Relaxed structures from a DFT study of cyclo[C(CH2CH3)(SiH3)CHCHCHCH] adsorbed on Ru/Si-terminated CsCl-type RuSi(110)

They can include metastable forms and reference structures, such as a clean host or a free molecule. Learned potentials proposed many of the starting structures, and made any amorphous part.

A slab (C7H12Ru32Si33), relaxed in rev-vdW-DF2 with the first 32 atoms held:
84
Lattice="10.1525 0 0 -3.3842 9.5719 0 0 0 25" pbc="T T F"
Ru 0.846 1.196 6
Si 3.384 1.196 6
Ru 5.922 1.196 6
Si 8.46 1.196 6
Si 0 3.59 6
Ru 2.538 3.59 6
Si 5.076 3.59 6
Ru 7.614 3.59 6
Ru -0.846 5.982 6
Si 1.692 5.982 6
Ru 4.23 5.982 6
Si 6.768 5.982 6
Si -1.692 8.375 6
Ru 0.846 8.375 6
Si 3.384 8.375 6
Ru 5.922 8.375 6
Si 0 0 8.072
Ru 2.538 0 8.072
Si 5.076 0 8.072
Ru 7.614 0 8.072
Ru -0.846 2.393 8.072
Si 1.692 2.393 8.072
Ru 4.23 2.393 8.072
Si 6.768 2.393 8.072
Si -1.692 4.786 8.072
Ru 0.846 4.786 8.072
Si 3.384 4.786 8.072
Ru 5.922 4.786 8.072
Ru -2.538 7.179 8.072
Si 0 7.179 8.072
Ru 2.538 7.179 8.072
Si 5.076 7.179 8.072
Ru 0.838 1.192 10.14
Ru 5.875 1.239 10.131
Ru 7.667 3.547 10.143
Ru 2.539 3.6 10.142
Ru -0.791 5.948 10.142
Ru 4.228 5.971 10.068
Ru 0.788 8.407 10.133
Ru 5.933 8.381 10.068
Si 3.39 1.192 10.223
Si 8.44 1.166 10.17
Si -0.009 3.597 10.164
Si 5.092 3.602 10.21
Si 1.713 6.012 10.171
Si 6.762 5.986 10.162
Si -1.701 8.356 10.211
Si 3.406 8.36 10.161
Si 1.724 2.371 12.052
Ru 5.937 4.833 12.121
Ru 7.573 7.146 12.121
Ru 2.559 7.201 12.102
Ru 4.22 9.545 12.102
Si 6.768 2.419 12.24
Si 3.432 4.841 12.199
Si -0.026 7.174 12.239
Si 1.734 9.543 12.182
Si 6.734 9.505 12.196
Ru 2.531 0.052 12.325
Ru -0.824 2.385 12.3
Ru 4.185 2.375 12.321
Ru 0.855 4.773 12.302
Si 8.433 4.802 12.309
Si 5.061 7.187 12.485
H 9.288 2.037 13.949
H 1.128 4.941 13.961
Si 0.44 3.282 14.191
C 3.332 0.31 14.421
C 4.205 1.519 14.42
C 1.978 0.743 14.482
C 3.371 2.669 14.482
H 5.232 1.484 14.785
H 3.752 3.628 14.836
H 0.303 8.922 14.796
H 1.186 0.092 14.858
C 1.952 2.232 14.864
H -0.307 3.765 15.395
C 1.858 2.26 16.43
H 0.856 1.896 16.717
H 1.471 4.407 16.673
H 2.582 1.522 16.821
H 3.163 3.938 16.948
C 2.12 3.618 17.081
H 1.928 3.561 18.162

A slab (C7H12Ru32Si33), relaxed in rev-vdW-DF2 with the first 32 atoms held:
84
Lattice="10.1525 0 0 -3.3842 9.5719 0 0 0 25" pbc="T T F"
Ru 0.846 1.196 6
Si 3.384 1.196 6
Ru 5.922 1.196 6
Si 8.46 1.196 6
Si 0 3.59 6
Ru 2.538 3.59 6
Si 5.076 3.59 6
Ru 7.614 3.59 6
Ru -0.846 5.982 6
Si 1.692 5.982 6
Ru 4.23 5.982 6
Si 6.768 5.982 6
Si -1.692 8.375 6
Ru 0.846 8.375 6
Si 3.384 8.375 6
Ru 5.922 8.375 6
Si 0 0 8.072
Ru 2.538 0 8.072
Si 5.076 0 8.072
Ru 7.614 0 8.072
Ru -0.846 2.393 8.072
Si 1.692 2.393 8.072
Ru 4.23 2.393 8.072
Si 6.768 2.393 8.072
Si -1.692 4.786 8.072
Ru 0.846 4.786 8.072
Si 3.384 4.786 8.072
Ru 5.922 4.786 8.072
Ru -2.538 7.179 8.072
Si 0 7.179 8.072
Ru 2.538 7.179 8.072
Si 5.076 7.179 8.072
Ru 0.903 1.161 10.143
Ru 5.92 1.185 10.068
Ru 2.481 3.62 10.132
Ru 7.625 3.595 10.068
Ru -0.855 5.978 10.141
Ru 4.182 6.026 10.132
Ru 5.974 8.334 10.143
Ru 0.848 8.385 10.141
Si 3.406 1.226 10.17
Si 8.454 1.201 10.162
Si -0.008 3.57 10.21
Si 5.098 3.574 10.16
Si 1.698 5.979 10.223
Si 6.748 5.952 10.17
Si -1.701 8.382 10.163
Si 3.4 8.389 10.21
Ru 7.631 0.048 12.12
Ru 4.251 2.413 12.102
Ru 9.267 2.361 12.12
Ru 5.91 4.759 12.101
Si 0.033 7.156 12.051
Si 5.126 0.055 12.199
Si 1.667 2.386 12.239
Si 8.425 4.72 12.199
Si 3.426 4.756 12.181
Si 5.075 7.205 12.239
Si 10.127 0.018 12.31
Ru 0.843 4.837 12.323
Ru -2.519 7.172 12.3
Ru 2.49 7.165 12.323
Ru -0.832 9.555 12.301
Si 6.755 2.402 12.483
H 2.843 0.148 13.955
H 7.579 6.841 13.954
Si -1.248 8.061 14.188
C 1.656 5.094 14.412
C 2.518 6.313 14.412
C 0.299 5.512 14.491
C 1.671 7.453 14.493
H 2.025 4.136 14.781
H 3.544 6.285 14.78
H -0.483 4.848 14.867
C 0.256 6.997 14.869
H 2.036 8.412 14.868
H -1.965 8.568 15.401
C 0.107 7.099 16.43
H -0.9 6.725 16.69
H 0.107 8.171 16.695
H 1.154 5.29 17.095
H 2.163 6.754 17.11
C 1.147 6.372 17.283
H 0.913 6.522 18.348
